Relaxed structures from a DFT study of MgO (Fm-3m); in shear on (001) along [110]

They can include metastable forms, forms that only their symmetry keeps from distorting, and reference structures, such as a clean host or a free molecule. Many lattices were held, and may come from another functional.

The crystal (MgO), relaxed in r2SCAN with its shear strain held at 1.4% and its other strains free:
{"group": "C2/m", "cell": {"a": 5.104, "b": 2.967, "c": 2.966, "beta": 124.72}, "sites": [["Mg", "2a", 0, 0, 0], ["O", "2d", 0, 0.5, 0.5]]}

The crystal (MgO), relaxed in r2SCAN with its shear strain held at 3.5% and its other strains free:
{"group": "C2/m", "cell": {"a": 5.055, "b": 2.968, "c": 2.963, "beta": 123.85}, "sites": [["Mg", "2a", 0, 0, 0], ["O", "2d", 0, 0.5, 0.5]]}

The crystal (MgO), relaxed in r2SCAN with its shear strain held at 7% and its other strains free:
{"group": "C2/m", "cell": {"a": 4.98, "b": 2.971, "c": 2.952, "beta": 122.26}, "sites": [["Mg", "2a", 0, 0, 0], ["O", "2d", 0, 0.5, 0.5]]}

The crystal (MgO), relaxed in r2SCAN with its shear strain held at 10.5% and its other strains free:
{"group": "C2/m", "cell": {"a": 4.913, "b": 2.975, "c": 2.934, "beta": 120.5}, "sites": [["Mg", "2a", 0, 0, 0], ["O", "2d", 0, 0.5, 0.5]]}

The crystal (MgO), relaxed in r2SCAN with its shear strain held at 14% and its other strains free:
{"group": "C2/m", "cell": {"a": 4.858, "b": 2.98, "c": 2.911, "beta": 118.58}, "sites": [["Mg", "2a", 0, 0, 0], ["O", "2d", 0, 0.5, 0.5]]}

The crystal (MgO), relaxed in r2SCAN with its shear strain held at 17.5% and its other strains free:
{"group": "C2/m", "cell": {"a": 4.82, "b": 2.984, "c": 2.885, "beta": 116.5}, "sites": [["Mg", "2a", 0, 0, 0], ["O", "2d", 0, 0.5, 0.5]]}

The crystal (MgO), relaxed in r2SCAN with its shear strain held at 21% and its other strains free:
{"group": "C2/m", "cell": {"a": 4.805, "b": 2.984, "c": 2.857, "beta": 114.28}, "sites": [["Mg", "2a", 0, 0, 0], ["O", "2d", 0, 0.5, 0.5]]}

The crystal (MgO), relaxed in r2SCAN with its shear strain held at 28% and its other strains free:
{"group": "C2/m", "cell": {"a": 4.881, "b": 2.967, "c": 2.807, "beta": 109.53}, "sites": [["Mg", "2a", 0, 0, 0], ["O", "2d", 0, 0.5, 0.5]]}

The crystal (MgO), relaxed in r2SCAN with its shear strain held at 26.25% and its other strains free:
{"group": "C2/m", "cell": {"a": 4.844, "b": 2.974, "c": 2.817, "beta": 110.74}, "sites": [["Mg", "2a", 0, 0, 0], ["O", "2d", 0, 0.5, 0.5]]}

The crystal (MgO), relaxed in r2SCAN with its shear strain held at 24.5% and its other strains free:
{"group": "C2/m", "cell": {"a": 4.823, "b": 2.979, "c": 2.83, "beta": 111.94}, "sites": [["Mg", "2a", 0, 0, 0], ["O", "2d", 0, 0.5, 0.5]]}

The crystal (MgO), relaxed in PBEsol with its shear strain held at 1.4% and its other strains free:
{"group": "C2/m", "cell": {"a": 5.123, "b": 2.978, "c": 2.977, "beta": 124.72}, "sites": [["Mg", "2a", 0, 0, 0], ["O", "2d", 0, 0.5, 0.5]]}

The crystal (MgO), relaxed in PBEsol with its shear strain held at 3.5% and its other strains free:
{"group": "C2/m", "cell": {"a": 5.074, "b": 2.979, "c": 2.974, "beta": 123.85}, "sites": [["Mg", "2a", 0, 0, 0], ["O", "2d", 0, 0.5, 0.5]]}

The crystal (MgO), relaxed in PBEsol with its shear strain held at 7% and its other strains free:
{"group": "C2/m", "cell": {"a": 4.999, "b": 2.982, "c": 2.962, "beta": 122.26}, "sites": [["Mg", "2a", 0, 0, 0], ["O", "2d", 0, 0.5, 0.5]]}

The crystal (MgO), relaxed in PBEsol with its shear strain held at 10.5% and its other strains free:
{"group": "C2/m", "cell": {"a": 4.931, "b": 2.987, "c": 2.944, "beta": 120.5}, "sites": [["Mg", "2a", 0, 0, 0], ["O", "2d", 0, 0.5, 0.5]]}

The crystal (MgO), relaxed in PBEsol with its shear strain held at 14% and its other strains free:
{"group": "C2/m", "cell": {"a": 4.875, "b": 2.992, "c": 2.921, "beta": 118.58}, "sites": [["Mg", "2a", 0, 0, 0], ["O", "2d", 0, 0.5, 0.5]]}

The crystal (MgO), relaxed in PBEsol with its shear strain held at 17.5% and its other strains free:
{"group": "C2/m", "cell": {"a": 4.836, "b": 2.997, "c": 2.895, "beta": 116.5}, "sites": [["Mg", "2a", 0, 0, 0], ["O", "2d", 0, 0.5, 0.5]]}

The crystal (MgO), relaxed in PBEsol with its shear strain held at 21% and its other strains free:
{"group": "C2/m", "cell": {"a": 4.819, "b": 2.998, "c": 2.867, "beta": 114.29}, "sites": [["Mg", "2a", 0, 0, 0], ["O", "2d", 0, 0.5, 0.5]]}

The crystal (MgO), relaxed in PBEsol with its shear strain held at 28% and its other strains free:
{"group": "C2/m", "cell": {"a": 4.884, "b": 2.983, "c": 2.817, "beta": 109.59}, "sites": [["Mg", "2a", 0, 0, 0], ["O", "2d", 0, 0.5, 0.5]]}

The crystal (MgO), relaxed in PBEsol with its shear strain held at 24.5% and its other strains free:
{"group": "C2/m", "cell": {"a": 4.835, "b": 2.993, "c": 2.84, "beta": 111.96}, "sites": [["Mg", "2a", 0, 0, 0], ["O", "2d", 0, 0.5, 0.5]]}

The crystal (MgO), relaxed in RPBE with its shear strain held at 1.4% and its other strains free:
{"group": "C2/m", "cell": {"a": 5.22, "b": 3.034, "c": 3.033, "beta": 124.72}, "sites": [["Mg", "2a", 0, 0, 0], ["O", "2d", 0, 0.5, 0.5]]}

The crystal (MgO), relaxed in RPBE with its shear strain held at 3.5% and its other strains free:
{"group": "C2/m", "cell": {"a": 5.171, "b": 3.035, "c": 3.029, "beta": 123.84}, "sites": [["Mg", "2a", 0, 0, 0], ["O", "2d", 0, 0.5, 0.5]]}

The crystal (MgO), relaxed in RPBE with its shear strain held at 7% and its other strains free:
{"group": "C2/m", "cell": {"a": 5.097, "b": 3.036, "c": 3.017, "beta": 122.21}, "sites": [["Mg", "2a", 0, 0, 0], ["O", "2d", 0, 0.5, 0.5]]}

The crystal (MgO), relaxed in RPBE with its shear strain held at 10.5% and its other strains free:
{"group": "C2/m", "cell": {"a": 5.033, "b": 3.039, "c": 2.997, "beta": 120.4}, "sites": [["Mg", "2a", 0, 0, 0], ["O", "2d", 0, 0.5, 0.5]]}

The crystal (MgO), relaxed in RPBE with its shear strain held at 14% and its other strains free:
{"group": "C2/m", "cell": {"a": 4.986, "b": 3.041, "c": 2.972, "beta": 118.4}, "sites": [["Mg", "2a", 0, 0, 0], ["O", "2d", 0, 0.5, 0.5]]}

The crystal (MgO), relaxed in RPBE with its shear strain held at 17.5% and its other strains free:
{"group": "C2/m", "cell": {"a": 4.963, "b": 3.039, "c": 2.943, "beta": 116.21}, "sites": [["Mg", "2a", 0, 0, 0], ["O", "2d", 0, 0.5, 0.5]]}

The crystal (MgO), relaxed in RPBE with its shear strain held at 24.5% and its other strains free:
{"group": "C2/m", "cell": {"a": 5.033, "b": 3.018, "c": 2.885, "beta": 111.37}, "sites": [["Mg", "2a", 0, 0, 0], ["O", "2d", 0, 0.5, 0.5]]}

The crystal (MgO), relaxed in RPBE with its shear strain held at 28% and its other strains free:
{"group": "C2/m", "cell": {"a": 5.154, "b": 2.995, "c": 2.863, "beta": 108.81}, "sites": [["Mg", "2a", 0, 0, 0], ["O", "2d", 0, 0.5, 0.5]]}

The crystal (MgO), relaxed in RPBE with its shear strain held at 21% and its other strains free:
{"group": "C2/m", "cell": {"a": 4.977, "b": 3.032, "c": 2.913, "beta": 113.84}, "sites": [["Mg", "2a", 0, 0, 0], ["O", "2d", 0, 0.5, 0.5]]}
